Relaxed surfaces of PrIrIn2 (Cmcm)

Miller indices refer to the conventional cell with roughly a = 4.4 Å, b = 10.2 Å, c = 8.0 Å. A slab's termination, or an adsorbate's site, needn't be the most stable one. Unless it was free, the lattice is the bulk crystal's, which may come from another functional.

A (010) slab (12 In, 6 Ir and 6 Pr atoms), relaxed in r2SCAN:
24
Lattice="4.4235 0 0 0 7.9516 0 0 0 29.8446" pbc="T T F"
Pr 0 5.964 7.987
In 2.212 0.48 8.535
In 2.212 3.496 8.535
Ir 0 1.988 9.397
Ir 2.212 5.964 9.941
In 0 4.374 10.795
In 0 7.554 10.795
Pr 2.212 1.988 11.591
Pr 2.212 5.964 13.008
In 0 0.401 13.85
In 0 3.575 13.85
Ir 2.212 1.988 14.57
Ir 0 5.964 15.275
In 2.212 4.377 15.995
In 2.212 7.55 15.995
Pr 0 1.988 16.836
Pr 0 5.964 18.253
In 2.212 0.398 19.05
In 2.212 3.578 19.05
Ir 0 1.988 19.903
Ir 2.212 5.964 20.448
In 0 4.456 21.31
In 0 7.472 21.31
Pr 2.212 1.988 21.858

A (170) slab (32 In, 16 Ir and 16 Pr atoms), relaxed in r2SCAN:
64
Lattice="7.9516 0 0 0 16.3455 0 0 0 26.9623" pbc="T T F"
In 4.37 13.742 7.954
In 7.558 13.742 7.954
Pr 1.988 16.031 8.048
Ir 5.964 11.544 8.332
In 0.535 11.013 9.083
In 3.441 11.013 9.083
In 4.456 1.627 9.247
In 7.472 1.627 9.247
Pr 1.988 3.945 9.349
Pr 5.964 8.835 9.329
Ir 1.988 13.441 9.327
Ir 5.964 15.615 9.341
Ir 1.988 1.192 10.528
In 4.423 5.836 10.516
In 7.504 5.836 10.516
Ir 5.964 3.476 10.668
Pr 1.988 8.219 10.652
Pr 5.964 12.857 10.782
In 0.395 15.212 10.769
In 3.58 15.212 10.769
Ir 1.988 5.305 11.891
In 0.387 2.989 12.017
In 3.588 2.989 12.017
Ir 5.964 7.718 11.981
In 4.37 10.05 12.09
In 7.558 10.05 12.09
Pr 1.988 12.416 12.12
Pr 5.964 0.65 12.172
In 0.375 7.14 13.311
In 3.601 7.14 13.311
Pr 5.964 4.752 13.422
Ir 1.988 9.471 13.399
Pr 1.988 0.265 13.54
Ir 5.964 11.892 13.564
In 4.35 14.223 13.651
In 7.577 14.223 13.651
Pr 1.988 4.368 14.79
Pr 5.964 8.948 14.842
In 4.363 2.029 14.945
In 7.564 2.029 14.945
In 0.394 11.313 14.872
In 3.582 11.313 14.872
Ir 1.988 13.646 14.981
Ir 5.964 16.059 15.071
In 4.371 6.151 16.194
In 7.556 6.151 16.194
Pr 1.988 8.506 16.18
Ir 1.988 1.542 16.294
Pr 5.964 13.144 16.31
Ir 5.964 3.825 16.435
In 0.447 15.527 16.446
In 3.529 15.527 16.446
Pr 5.964 1.072 17.613
Ir 1.988 5.748 17.622
Ir 5.964 7.923 17.635
Pr 1.988 12.529 17.633
In 0.48 3.39 17.715
In 3.496 3.39 17.715
In 4.511 10.351 17.879
In 7.416 10.351 17.879
Ir 1.988 9.819 18.63
Pr 5.964 5.332 18.914
In 0.394 7.622 19.008
In 3.582 7.622 19.008

A (130) slab (16 In, 8 Ir and 8 Pr atoms), relaxed in r2SCAN:
32
Lattice="7.9516 0 0 0 8.456 0 0 0 25.6876" pbc="T T F"
Ir 5.964 7.021 8.153
Pr 5.964 4.075 8.369
In 4.318 0.783 8.513
In 7.609 0.783 8.513
In 0.521 6.228 8.725
In 3.455 6.228 8.725
Pr 1.988 3.024 9.398
Ir 1.988 8.369 9.76
Ir 5.964 2.114 10.501
Pr 5.964 7.355 10.87
In 4.37 4.299 11.331
In 7.558 4.299 11.331
In 0.388 1.17 11.634
In 3.588 1.17 11.634
Pr 1.988 6.556 12.072
Ir 1.988 3.358 12.384
Ir 5.964 5.541 13.304
Pr 5.964 2.343 13.615
In 4.363 7.729 14.054
In 7.564 7.729 14.054
In 0.394 4.6 14.356
In 3.582 4.6 14.356
Pr 1.988 1.544 14.817
Ir 1.988 6.785 15.187
Ir 5.964 0.53 15.928
Pr 5.964 5.875 16.29
In 4.497 2.671 16.962
In 7.43 2.671 16.962
In 0.342 8.117 17.174
In 3.633 8.117 17.174
Pr 1.988 4.825 17.319
Ir 1.988 1.878 17.535

A (112) slab (16 In, 8 Ir and 8 Pr atoms), relaxed in r2SCAN:
32
Lattice="5.6894 0 0 -2.2502 11.3872 0 0 0 25.5262" pbc="T T F"
In 3.067 1.223 7.73
In -0.57 7.544 8.13
Pr -0.584 4.063 8.254
In 2.368 6.083 8.403
Ir -0.324 10.223 8.372
Pr 2.419 9.557 8.541
Ir 2.104 3.416 9.095
In 0.473 1.044 9.302
Ir 3.466 7.599 10.601
In -0.616 9.843 10.941
In 3.456 4.831 11.091
Pr 3.278 1.446 11.16
Pr 0.683 6.69 11.307
In 0.544 3.333 11.423
Ir 0.327 0.606 12.122
In 2.235 9.617 12.137
Ir 1.923 4.664 13.404
In 3.455 7.04 13.389
In 1.706 1.938 14.103
Pr -0.683 9.967 14.219
In 4.484 0.44 14.435
Pr 4.662 3.824 14.366
In 0.616 6.814 14.585
Ir 2.223 9.059 14.925
In 1.777 4.227 16.224
Ir 0.146 1.855 16.431
Pr 3.27 7.101 16.985
In 3.322 10.575 17.123
Ir 0.324 6.435 17.154
Pr 2.834 1.207 17.272
In 0.57 9.114 17.396
In 4.873 4.047 17.796
